Relaxed crystal structures

Sr2SmTaO6 (P21/c), relaxed in r2SCAN:
{"group": "P2_1/n", "cell": {"a": 5.847, "b": 5.966, "c": 8.328, "beta": 90.26}, "sites": [["Sr", "4e", 0.4897, 0.0418, 0.2491], ["Ta", "2a", 0, 0, 0], ["Sm", "2d", 0, 0, 0.5], ["O", "4e", 0.1859, 0.274, 0.0509], ["O", "4e", 0.726, 0.1897, 0.9553], ["O", "4e", 0.5896, 0.4692, 0.2696]]}

Ba2SmTaO6 (R-3), relaxed in r2SCAN:
{"group": "R-3", "cell": {"a": 6.057, "c": 14.719}, "sites": [["Ba", "6c", 0, 0, 0.2508], ["Sm", "3a", 0, 0, 0], ["Ta", "3b", 0, 0, 0.5], ["O", "18f", 0.532, 0.9742, 0.2447]]}

Ra2SmTaO6 (Fm-3m), relaxed in r2SCAN:
{"group": "Fm-3m", "cell": {"a": 8.636}, "sites": [["Ra", "8c", 0.25, 0.25, 0.25], ["Sm", "4a", 0, 0, 0], ["Ta", "4b", 0.5, 0.5, 0.5], ["O", "24e", 0.2681, 0, 0]]}

KSmHf2O6 (Pmn21), relaxed in r2SCAN:
{"group": "Pmn2_1", "cell": {"a": 8.062, "b": 5.832, "c": 5.657}, "sites": [["Sm", "2a", 0, 0.8139, 0.99], ["K", "2a", 0, 0.2628, 0.5111], ["Hf", "4b", 0.7506, 0.7386, 0.5068], ["O", "2a", 0, 0.2161, 0.0584], ["O", "2a", 0, 0.7319, 0.3928], ["O", "4b", 0.784, 0.0134, 0.7461], ["O", "4b", 0.6942, 0.4456, 0.3155]]}

KSmHf2O6 (Pmc21), no spin, relaxed in r2SCAN:
{"group": "Pmc2_1", "cell": {"a": 8.225, "b": 5.643, "c": 5.749}, "sites": [["Sm", "2a", 0, 0.7485, 0.055], ["K", "2b", 0.5, 0.7559, 0.9849], ["Hf", "4c", 0.7471, 0.2456, 0.004], ["O", "2a", 0, 0.8381, 0.4681], ["O", "2b", 0.5, 0.7113, 0.5065], ["O", "4c", 0.8142, 0.4624, 0.2843], ["O", "4c", 0.7464, 0.0557, 0.6944]]}

CsSmHf2O6 (Pmc21), relaxed in r2SCAN:
{"group": "Pmc2_1", "cell": {"a": 8.273, "b": 5.789, "c": 5.87}, "sites": [["Sm", "2a", 0, 0.7612, 0.05], ["Cs", "2b", 0.5, 0.7506, 0.9855], ["Hf", "4c", 0.7523, 0.2482, -0.0018], ["O", "2a", 0, 0.8232, 0.4612], ["O", "2b", 0.5, 0.7376, 0.4887], ["O", "4c", 0.8121, 0.4814, 0.2579], ["O", "4c", 0.765, 0.0313, 0.7074]]}

Ba2SmTaO6 (I4/m), relaxed in r2SCAN:
{"group": "I4/m", "cell": {"a": 6.016, "c": 8.609}, "sites": [["Ba", "4d", 0, 0.5, 0.25], ["Sm", "2a", 0, 0, 0], ["Ta", "2b", 0, 0, 0.5], ["O", "4e", 0, 0, 0.2677], ["O", "8h", 0.3077, 0.2292, 0]]}

Ba2SmTaO6 (Pn-3), relaxed in r2SCAN:
{"group": "Pn-3", "origin": 2, "cell": {"a": 8.554}, "sites": [["Ba", "2a", 0.25, 0.25, 0.25], ["Ba", "6d", 0.25, 0.75, 0.75], ["Sm", "4b", 0, 0, 0], ["Ta", "4c", 0.5, 0.5, 0.5], ["O", "24h", 0.2679, 0.017, 0.9843]]}
